Relaxed structures: R-3m Sr2NI(10-14) on Fm-3m Mg2Ge(111)

2 cells of Sr2NI(10-14) on 4 of Mg2Ge(111), with [1-210] along [1-21]; the film is strained by −0.2% and −3.0% in the plane and +1.0% along its normal. The learned potential PET-MAD placed the film on the substrate, for up to three pairs of terminations. DFT then relaxed up to 6 Å on each side of the interface, with the rest of the substrate held and the rest of the film rigid, and the same atoms of each slab alone.

The interface (28 Ge, 14 I, 56 Mg, 14 N and 28 Sr atoms), relaxed in r2SCAN+rVV10:
140
Lattice="0 7.7679 0 -8.9696 0 0 0 0 57.6" pbc="T T F"
Mg -4.485 2.59 6.565
Mg -0.001 2.59 6.565
Mg -6.728 6.474 6.565
Mg -2.243 6.474 6.565
Ge -4.486 0 7.267
Ge -0.002 0 7.267
Ge -6.729 3.884 7.267
Ge -2.244 3.884 7.267
Mg -6.726 1.295 8.266
Mg -2.242 1.295 8.266
Mg -4.484 5.179 8.266
Mg 0.001 5.179 8.266
Mg -8.968 0 10.064
Mg -4.484 0 10.064
Mg -6.726 3.884 10.064
Mg -2.241 3.884 10.064
Ge -6.727 1.295 11.005
Ge -2.242 1.295 11.005
Ge -4.485 5.179 11.005
Ge 0 5.179 11.005
Mg -4.485 2.589 11.905
Mg 0 2.589 11.905
Mg -6.727 6.473 11.905
Mg -2.242 6.473 11.905
Mg -6.727 1.295 13.735
Mg -2.242 1.295 13.735
Mg -4.485 5.179 13.735
Mg 0 5.179 13.735
Ge -4.485 2.589 14.651
Ge 0 2.589 14.651
Ge -6.727 6.473 14.651
Ge -2.242 6.473 14.651
Mg -4.485 0 15.566
Mg 0 0 15.566
Mg -6.727 3.884 15.566
Mg -2.242 3.884 15.566
Mg -4.485 2.589 17.397
Mg 0 2.589 17.397
Mg -6.727 6.473 17.397
Mg -2.242 6.473 17.397
Ge -4.485 0 18.313
Ge 0 0 18.313
Ge -6.727 3.884 18.313
Ge -2.242 3.884 18.313
Mg -6.727 1.295 19.228
Mg -2.242 1.295 19.228
Mg -4.485 5.179 19.228
Mg 0 5.179 19.228
Mg -4.485 0 21.059
Mg 0 0 21.059
Mg -6.727 3.884 21.059
Mg -2.242 3.884 21.059
Ge -6.727 1.295 21.974
Ge -2.242 1.295 21.974
Ge -4.485 5.179 21.974
Ge 0 5.179 21.974
Mg -4.485 2.589 22.89
Mg 0 2.589 22.89
Mg -6.727 6.473 22.89
Mg -2.242 6.473 22.89
Mg -6.727 1.295 24.721
Mg -2.242 1.295 24.721
Mg -4.485 5.179 24.721
Mg 0 5.179 24.721
Ge -8.941 2.551 25.641
Ge -4.501 2.616 25.629
Ge -6.724 6.487 25.568
Ge -2.263 6.463 25.716
Mg -4.456 0.107 26.534
Mg -6.744 3.91 26.541
Mg -2.183 3.791 26.58
Mg -0.055 7.722 26.692
Mg -6.615 6.58 28.149
Mg -8.818 2.554 28.426
Mg -4.531 2.719 28.406
Mg -2.938 6.053 28.447
Ge -2.231 3.696 29.295
Ge -4.565 0.107 29.442
Ge -6.743 4.024 29.358
Ge -8.587 0.058 29.535
Mg -0.193 5.281 29.643
Mg -2.078 1.081 29.802
Mg -6.546 1.643 30.618
Mg -6.374 6.178 30.828
Sr -4.404 3.857 32.005
Sr -4.379 0.025 32.628
N -6.167 1.878 32.706
I -1.594 5.777 32.719
I -1.625 1.937 32.753
N -6.102 5.892 32.82
Sr -7.805 3.868 32.931
Sr -7.962 0.001 33.112
Sr -6.217 1.951 35.395
Sr -6.204 5.792 35.412
I -3.461 3.863 35.639
N -7.911 3.86 35.701
N -7.93 7.76 35.74
I -3.433 7.748 35.779
Sr -0.677 1.936 36.027
Sr -0.672 5.794 36.004
Sr -7.999 3.866 38.391
Sr -7.999 7.75 38.391
I -5.235 1.928 38.706
N -0.746 1.923 38.707
I -5.235 5.812 38.706
N -0.746 5.807 38.707
Sr -2.466 3.863 39.013
Sr -2.466 7.747 39.013
Sr -0.808 1.924 41.394
Sr -0.808 5.808 41.394
I -7.013 3.87 41.709
N -2.524 3.865 41.71
N -2.524 7.749 41.71
I -7.013 7.754 41.709
Sr -4.243 1.921 42.016
Sr -4.243 5.805 42.016
Sr -2.585 3.866 44.397
Sr -2.585 7.75 44.397
I -8.791 1.928 44.712
N -4.301 1.923 44.713
I -8.791 5.812 44.712
N -4.301 5.807 44.713
Sr -6.021 3.863 45.019
Sr -6.021 7.747 45.019
Sr -4.388 1.922 47.438
Sr -4.388 5.806 47.438
N -6.074 3.866 47.682
I -1.677 3.865 47.732
N -6.074 7.75 47.682
I -1.677 7.749 47.732
Sr -7.832 1.923 47.91
Sr -7.832 5.808 47.91
Sr -6.237 3.865 50.348
Sr -6.237 7.749 50.348
N -8 1.923 50.395
N -8 5.807 50.395
Sr -0.57 3.869 50.866
Sr -0.57 7.753 50.866
I -3.501 1.923 51.058
I -3.501 5.807 51.058

The strained slab of R-3m Sr2NI(10-14) alone (14 I, 14 N and 28 Sr atoms), relaxed in r2SCAN+rVV10:
56
Lattice="0 7.7679 0 -8.9696 0 0 0 0 32" pbc="T T F"
I -1.568 1.92 6.596
I -1.568 5.808 6.595
Sr -4.497 3.864 6.836
Sr -4.498 7.748 6.836
N -6.04 1.922 7.329
N -6.04 5.806 7.329
Sr -7.8 3.864 7.373
Sr -7.8 7.748 7.373
Sr -6.199 1.922 9.8
Sr -6.199 5.806 9.799
N -7.96 3.864 10.024
I -3.385 3.865 9.951
N -7.96 7.748 10.025
I -3.385 7.748 9.951
Sr -0.672 1.922 10.282
Sr -0.672 5.806 10.282
Sr -8.008 3.865 12.685
Sr -8.008 7.749 12.685
I -5.244 1.927 13
N -0.754 1.923 13.001
I -5.244 5.811 13
N -0.754 5.806 13.001
Sr -2.474 3.862 13.306
Sr -2.474 7.746 13.306
Sr -0.816 1.923 15.688
Sr -0.816 5.807 15.688
I -7.021 3.869 16.003
N -2.532 3.865 16.004
N -2.532 7.748 16.004
I -7.021 7.753 16.003
Sr -4.252 1.92 16.31
Sr -4.252 5.804 16.31
Sr -2.594 3.865 18.691
Sr -2.594 7.749 18.691
I -8.799 1.927 19.006
N -4.31 1.923 19.007
I -8.799 5.811 19.006
N -4.31 5.806 19.007
Sr -6.03 3.862 19.313
Sr -6.03 7.746 19.313
Sr -4.396 1.921 21.732
Sr -4.396 5.805 21.732
N -6.082 3.865 21.976
I -1.685 3.864 22.026
N -6.082 7.749 21.976
I -1.685 7.748 22.026
Sr -7.84 1.923 22.204
Sr -7.84 5.807 22.204
Sr -6.245 3.865 24.642
Sr -6.245 7.749 24.642
N -8.008 1.923 24.689
N -8.008 5.807 24.689
Sr -0.579 3.868 25.16
Sr -0.579 7.752 25.16
I -3.51 1.923 25.352
I -3.51 5.807 25.352
